Relaxed structures: amorphous Si61Ba39 oxide

A learned potential made each cell by melting and quenching, and DFT then relaxed it at 0 K.

A cell of the glass, with its volume free (Ba15O61Si23), relaxed in r2SCAN+rVV10:
99
Lattice="11.5863 0 0 0 11.5863 0 0 0 11.5863" pbc="T T T"
Si 1.658 2.452 0.213
Ba 9.098 4.37 0.229
O 6.527 5.589 0.247
Ba 6.455 8.219 0.185
O 0.287 6.93 0.29
O 7.815 1.584 0.86
O 2.444 1.267 0.957
O 3.124 5.68 1.149
O 8.421 9.611 1.138
Ba 5.192 1.075 1.175
O 1.332 3.753 1.168
Si 0.474 7.421 1.835
O 1.352 8.743 1.94
Si 2.081 4.939 2.12
O 10.174 2.677 2.236
O 10.543 7.696 2.379
Ba 5.236 5.179 2.45
O 1.01 6.099 2.638
O 4.418 10.704 2.711
Ba 8.952 0.273 2.82
O 9.683 5.225 2.833
O 5.584 2.801 2.946
O 8.06 7.378 3.115
Si 9.596 6.767 3.273
Si 9.941 3.67 3.432
O 2.736 4.236 3.396
O 6.675 9.673 3.426
Ba 1.69 1.74 3.532
Ba 2.969 8.786 3.94
O 11.178 0.045 4.014
Si 5.437 10.698 3.97
O 6.258 0.563 4.061
O 8.471 3.407 4.113
Si 7.597 8.58 4.132
Si 5.506 2.042 4.354
O 11.133 3.638 4.521
O 4.516 6.744 4.647
O 6.679 5.344 4.787
O 10.002 6.954 4.84
O 8.894 9.331 4.797
O 4.037 1.861 4.932
O 1.883 10.784 5.149
O 11.496 9.155 5.169
Si 0.282 10.808 5.175
Si 7.535 4.026 5.281
O 4.83 10.192 5.339
O 6.868 7.891 5.412
O 6.408 2.835 5.501
Si 5.861 6.599 5.478
Si 10.081 8.429 5.557
O 1.386 2.423 5.99
Si 0.029 3.298 6.085
Ba 3.032 4.444 6.113
O 10.413 2.296 6.646
O 8.262 4.349 6.629
O 11.433 11.29 6.704
O 0.307 4.684 6.833
Ba 3.266 0.508 6.945
O 5.644 6.347 7.07
O 9.903 8.299 7.118
Si 10.484 0.847 7.419
O 9 0.313 7.625
Ba 1.158 8.599 7.618
Ba 7.584 9.737 7.644
O 3.13 6.675 7.946
O 5.731 0.11 8.017
Ba 7.39 2.385 7.997
Ba 9.828 5.652 8.147
O 4.016 3.127 8.244
Si 4.683 6.863 8.288
O 5.001 8.449 8.63
O 11.295 1.216 8.811
O 2.835 10.143 8.915
O 0.137 7.327 9.401
Si 5.601 0.167 9.584
O 7.368 4.401 9.622
O 5.149 6.04 9.619
Si 4 9.32 9.663
Si 4.005 2.806 9.788
O 11.07 3.889 9.803
Si 10.93 2.317 9.961
O 4.46 1.243 10.091
O 8.089 9.313 10.114
O 7.038 0.636 10.208
O 9.278 2.125 10.251
Ba 2.174 5.791 10.337
O 5.134 10.379 10.341
Si 6.099 4.932 10.421
O 2.53 2.992 10.498
O 5.023 3.687 10.731
O 9.459 6.675 10.727
Si 10.813 7.494 10.722
O 3.443 8.437 10.864
Si 8.388 1.021 11.082
O 10.615 9.108 11.09
O 0.263 1.803 11.235
O 9.46 11.394 11.177
Si 9.093 9.787 11.28
Ba 1.515 10.397 11.583

A cell of the glass, with its volume free (Ba15O63Si24), relaxed in r2SCAN+rVV10:
102
Lattice="11.8037 0 0 0 11.8037 0 0 0 11.8037" pbc="T T T"
Ba 2.053 4.387 0.005
O 8.332 3.928 0.356
O 4.118 6.3 0.469
O 10.368 6.867 0.521
Si 2.642 1.059 0.86
O 4.247 1.12 0.907
Si 9.801 3.899 0.93
Si 9.387 1.046 1.328
O 10.365 2.415 1.294
Ba 8.148 8.473 1.367
O 6.666 6.357 1.456
O 2.007 11.486 1.506
O 2.052 2.356 1.608
O 0.806 5.746 1.592
O 10.358 11.654 1.727
Si 5.077 6.373 1.766
Si 11.121 6.194 1.856
O 1.991 8.873 2.109
O 7.021 10.699 2.05
O 10.107 4.918 2.201
O 8.301 1.504 2.501
O 4.812 7.882 2.499
Si 2.259 10.324 2.707
O 4.712 5.168 2.792
O 3.939 10.384 2.898
Ba 4.455 2.582 3.101
O 11.096 7.269 3.074
Ba 0.255 1.128 3.39
Ba 2.325 6.69 3.476
Si 4.603 9.075 3.619
Si 7.146 10.621 3.621
Ba 7.341 5.177 3.76
O 8.572 7.334 3.799
O 8.645 10.135 4.039
O 1.49 10.783 4.029
Si 8.016 1.533 4.086
O 6.063 9.551 4.218
Si 10.055 7.336 4.339
O 7.011 0.245 4.435
O 2.354 2.273 4.496
O 7.095 2.744 4.557
O 3.757 8.503 4.85
O 9.465 1.398 4.892
O 0.747 4.444 4.87
O 3.377 4.534 5.3
O 10.35 6.003 5.277
O 10.415 8.642 5.262
Si 2.049 3.543 5.359
Si 9.202 9.735 5.52
O 1.026 6.92 5.718
Si 0.071 5.67 5.788
O 5.764 5.675 5.867
O 9.968 11.006 6.193
Si 9.828 0.805 6.421
Si 4.453 5.023 6.433
Ba 1.764 9.416 6.396
O 8.138 9.131 6.522
Ba 5.742 8.231 6.716
O 11.382 1.206 6.845
Ba 6.27 1.443 6.866
O 1.762 3.226 6.926
O 4.755 11.405 7.225
O 11.619 5.008 7.283
O 8.74 1.346 7.443
O 4.71 3.69 7.39
O 3.634 6.089 7.421
Si 0.825 3.972 8.001
Ba 9.57 7.801 8.214
Si 0.1 1.221 8.421
O 0.361 8.338 8.365
O 3.836 9.205 8.404
O 1.668 0.718 8.526
Si 4.63 10.57 8.574
O 0.047 2.844 8.852
Si 3.066 5.805 8.905
Si 4.759 3.448 9.025
O 1.832 4.743 8.995
O 6.898 7.715 9.06
O 6.17 10.334 9.22
O 10.914 0.508 9.413
O 3.621 2.345 9.387
O 6.23 3.059 9.471
Si 2.823 0.945 9.661
O 4.247 4.912 9.666
O 2.509 7.082 9.689
Si 0.958 7.81 9.741
Ba 9.067 2.519 9.807
O 3.895 11.53 9.765
O 9.253 5.924 10
Si 6.986 9.044 9.985
O 0.062 6.478 10.204
O 8.554 9.399 10.304
Ba 6.74 5.657 10.789
Si 10.53 5.949 10.933
O 1.045 8.899 10.889
O 2.08 1.091 11.093
Ba 10.886 10.556 11.206
O 6.199 8.911 11.405
O 10.853 4.424 11.516
O 8.668 0.845 11.711
Ba 3.486 8.805 11.719
Ba 6.255 11.761 11.694

A cell of the glass, with its volume free (Ba15O61Si23), relaxed in r2SCAN+rVV10:
99
Lattice="11.7084 0 0 0 11.7084 0 0 0 11.7084" pbc="T T T"
Si 4.983 5.707 0.113
Si 11.09 11.219 0.119
Ba 1.988 8.59 0.29
O 11.045 1.059 0.767
O 3.653 6.435 0.756
O 5.97 8.896 0.943
O 7.791 7.091 0.985
O 0.108 10.115 1.04
O 3.531 10.809 1.202
Si 7.445 0.984 1.325
O 5.991 5.23 1.304
O 1.845 4.459 1.439
O 7.283 11.085 1.42
Si 2.617 5.772 1.894
Si 7.319 5.912 2.012
O 6.162 1.637 2.1
Si 6.536 9.859 2.119
O 8.764 1.369 2.246
O 8.441 4.8 2.202
Si 10.424 1.46 2.296
Ba 1.751 2.061 2.279
Ba 11.098 5.491 2.263
O 1.685 7.019 2.301
O 10.799 2.996 2.556
Si 3.772 10.843 2.804
O 7.557 9.109 3.121
O 5.279 10.275 3.07
O 3.63 5.451 3.157
O 11.151 0.485 3.315
O 3.914 0.722 3.306
Si 5.322 1.593 3.496
O 6.936 6.568 3.475
O 2.644 9.999 3.514
Ba 11.681 9.755 3.569
O 4.95 3.178 3.668
Ba 8.068 3.158 4.233
Si 3.774 4.191 4.187
Si 7.19 7.989 4.273
O 2.444 3.352 4.406
O 11.424 7.201 4.529
O 6.233 1.093 4.691
Ba 3.52 7.76 4.725
O 8.566 7.91 5.149
O 5.936 8.41 5.154
O 4.298 5.01 5.489
O 9.84 10.233 5.721
Si 0.013 7.329 6.068
O 1.296 8.371 6.333
Ba 5.829 10.843 6.302
O 0.603 10.904 6.314
Si 9.16 8.845 6.36
O 10.626 1.114 6.458
O 6.392 3.798 6.527
Ba 1.959 2.104 6.61
O 3.241 10.124 6.564
O 11.051 3.601 6.715
O 8.628 2.718 6.842
O 0.584 5.968 6.771
Si 10.723 11.218 6.767
Si 4.967 4.561 6.933
O 10.443 7.94 6.942
Si 1.725 9.854 6.942
Si 10.134 2.378 7.394
O 8.063 9.088 7.485
Si 7.192 2.849 7.66
O 3.999 3.537 7.705
Si 0.043 4.723 7.682
O 5.147 5.953 7.723
O 6.589 1.378 7.932
O 10.26 10.889 8.223
O 1.296 4.036 8.403
Ba 7.476 6.612 8.588
O 1.385 9.829 8.561
O 2.019 0.779 8.747
O 10.694 5.319 8.735
O 10.275 2.303 8.965
O 7.288 3.764 8.985
Ba 2.946 5.858 9.088
Si 1.658 11.151 9.518
Ba 10.302 8.878 9.729
Ba 7.69 11.285 9.832
Ba 5.021 2.346 9.964
Si 10.964 5.879 10.31
O 0.491 6.951 10.326
O 7.579 8.677 10.432
Ba 0.776 2.514 10.489
O 2.853 10.6 10.493
O 0.376 11.404 10.498
O 9.491 6.493 10.55
O 4.454 4.628 10.804
O 5.211 11.646 10.898
O 5.789 6.881 10.981
Ba 8.78 3.718 11.093
O 11.206 4.623 11.297
O 9.653 10.796 11.334
Si 3.739 11.62 11.48
O 2.995 1.338 11.633
O 7.547 1.565 11.565
Si 6.872 7.961 11.644

A cell of the glass, with its volume free (Ba15O61Si23), relaxed in r2SCAN+rVV10:
99
Lattice="11.6403 0 0 0 11.6403 0 0 0 11.6403" pbc="T T T"
Si 10.932 1.054 0.025
Ba 6.685 2.373 0.08
Si 6.872 10.18 0.088
O 5.56 9.152 0.16
Si 9.813 4.796 0.447
Si 2.685 7.336 0.468
O 8.138 9.261 0.468
O 3.472 5.875 0.595
O 1.149 7.253 0.762
O 6.559 11.558 0.799
O 9.367 6.273 0.875
O 5.465 4.265 1.435
O 5.735 6.928 1.434
Ba 2.297 2.218 1.471
O 3.477 8.314 1.545
O 11.263 0.861 1.595
Si 4.717 5.627 1.635
Si 5.108 8.483 1.563
O 10.133 3.814 1.706
O 7.85 2.719 2.601
O 1.876 4.404 2.647
O 10.962 8.676 2.719
Si 10.382 0.441 2.945
Ba 11.607 6.09 2.929
O 5.657 9.192 2.862
O 9.048 11.242 2.851
Si 9.315 3.203 3.019
O 4.117 5.873 3.149
Ba 8.266 8.554 3.127
Ba 6.445 0.212 3.348
O 3.636 1.235 3.359
O 10.21 1.934 3.647
O 11.554 11.227 3.738
Si 2.853 4.955 3.789
Si 11.448 9.566 3.968
O 9.392 4.346 4.16
Ba 6.546 4.489 4.174
O 3.714 3.736 4.424
Si 4.04 2.134 4.606
O 1.169 9.201 4.722
O 2.085 5.971 4.765
Ba 3.715 8.29 4.792
O 5.622 2.1 4.933
O 10.091 9.518 4.969
O 6.585 6.999 5.071
O 5.013 10.5 5.439
O 7.678 10.448 5.605
O 3.216 1.739 5.991
Si 9.3 10.462 6.029
Ba 1.209 11.564 6.123
O 9.822 0.308 6.286
Ba 9.998 2.93 6.321
Si 6.226 10.193 6.386
O 7.205 4.041 6.648
Si 6.981 7.324 6.576
O 0.967 2.841 6.755
O 8.585 7.355 6.806
O 6.261 8.717 7.042
Si 2.517 2.767 7.152
Ba 1.238 5.936 7.234
O 3.404 4.081 7.315
O 9.423 9.662 7.442
Ba 5.71 2.139 7.472
O 11.097 7.515 7.624
O 6.177 11.141 7.75
O 6.431 6.345 7.792
Si 9.643 8.053 7.884
Si 7.063 4.849 8.019
O 2.849 7.849 7.969
O 2.943 1.774 8.442
O 0.452 0.01 8.501
O 8.592 4.98 8.661
O 8.165 2.332 8.946
Ba 9.278 11.622 9.093
O 10.553 3.361 9.195
O 6.16 4.221 9.205
O 4.278 9.731 9.174
Si 5.488 10.78 9.206
Si 2.968 8.721 9.283
O 9.186 8.073 9.438
Si 8.961 3.602 9.493
O 1.438 4.2 9.51
O 4.903 0.581 9.698
Ba 3.807 5.041 9.665
O 1.646 9.61 9.748
Si 1.112 11.16 9.846
Si 3.457 1.387 9.929
O 6.821 10.41 10.062
Si 0.159 3.668 10.237
O 2.367 0.337 10.53
O 3.175 7.727 10.584
Ba 7.386 6.969 10.68
O 3.806 2.567 10.93
O 11.538 11.259 10.99
O 0.3 2.269 11.134
O 8.706 4.096 11.065
O 9.425 1.252 11.286
O 11.213 4.818 11.257
Ba 10.77 8.567 11.576

A cell of the glass, with its volume free (Ba15O63Si24), relaxed in r2SCAN+rVV10:
102
Lattice="11.8138 0 0 0 11.8138 0 0 0 11.8138" pbc="T T T"
Si 8.53 4.206 0.043
O 11.266 10.644 0.298
Si 9.628 10.811 0.262
Ba 3.893 8.508 0.53
O 9.776 3.379 0.56
O 0.671 5.869 0.596
O 4.274 1.469 0.669
O 8.901 9.43 0.689
Si 0.5 9.499 0.798
O 6.305 8.775 0.937
O 7.975 5.388 1.032
O 4.791 5.656 1
O 1.917 10.122 1.06
O 9.373 0.022 1.568
Si 7.668 8.985 1.67
Ba 2.01 0.701 1.777
O 11.679 8.845 2.206
Si 8.078 6.059 2.526
O 8.259 7.705 2.523
Si 5.044 5.708 2.561
O 7.57 10.266 2.767
Si 8.843 11.278 3.024
Ba 5.78 1.024 3.071
Ba 9.955 2.821 3.086
O 6.564 5.896 3.138
O 4.125 6.946 3.126
O 4.565 4.294 3.24
Ba 0.221 6.105 3.28
O 3.787 11.369 3.262
O 9.238 5.395 3.381
O 0.641 1.878 3.67
Si 11.348 9.493 3.652
O 9.958 10.297 3.711
O 8.5 0.707 3.949
O 0.686 10.541 4.12
O 3.354 9.022 4.427
O 2.346 3.842 4.469
Si 3.966 3.697 4.623
Si 3.55 7.429 4.604
Si 3.806 10.56 4.622
O 11.569 4.091 4.733
O 11.292 8.254 4.717
Si 0.944 3.015 4.752
O 4.444 2.214 4.864
O 2.21 6.671 4.951
O 5.289 10.618 5.285
O 4.83 7.182 5.637
Ba 7.696 8.062 5.585
Si 1.129 10.835 5.664
O 2.702 11.172 5.733
O 4.424 4.598 5.952
O 0.208 0.173 6.318
O 1.213 2.539 6.338
Si 11.296 8.554 6.387
O 6.678 0.724 6.499
O 6.838 5.774 6.641
Si 5.254 5.901 6.59
O 0.79 9.532 6.579
O 9.897 9.222 6.68
Si 5.978 11.093 6.737
Ba 9.099 11.733 6.726
O 7.11 9.988 7.104
Ba 1.875 5.252 7.212
O 11.6 7.171 7.164
Si 0.32 1.525 7.251
O 10.641 1.899 7.633
Ba 4.624 2.054 7.551
Ba 8.664 3.975 7.616
O 4.854 11.214 7.878
O 11.069 4.767 7.984
O 4.577 6.097 8.062
O 2.523 7.755 8.137
Si 11.076 6.275 8.444
O 1.193 1.114 8.597
O 9.611 6.86 8.828
Ba 2.825 10.228 8.851
Si 3.704 7.203 9.036
O 2.532 3.373 9.127
O 6.108 3.483 9.142
O 8.285 2.075 9.327
O 4.686 8.357 9.611
Si 2.083 1.974 9.748
O 0.27 6.437 9.73
O 3.421 1.03 9.933
Ba 6.751 9.952 9.964
Si 6.918 2.443 10.076
O 3.315 6.3 10.323
O 6.01 1.122 10.442
Ba 10.551 1.744 10.383
O 8.756 5.052 10.438
Si 9.032 6.716 10.359
Ba 5.934 5.726 10.53
O 7.707 7.538 10.464
O 9.154 11.385 10.694
Si 4.561 0.654 11.124
O 1.287 2.048 11.142
O 4.529 10.869 11.167
Si 0.03 6.826 11.306
O 10.215 6.983 11.445
O 7.24 3.237 11.524
O 0.641 8.339 11.493
Ba 2.666 4.389 11.715
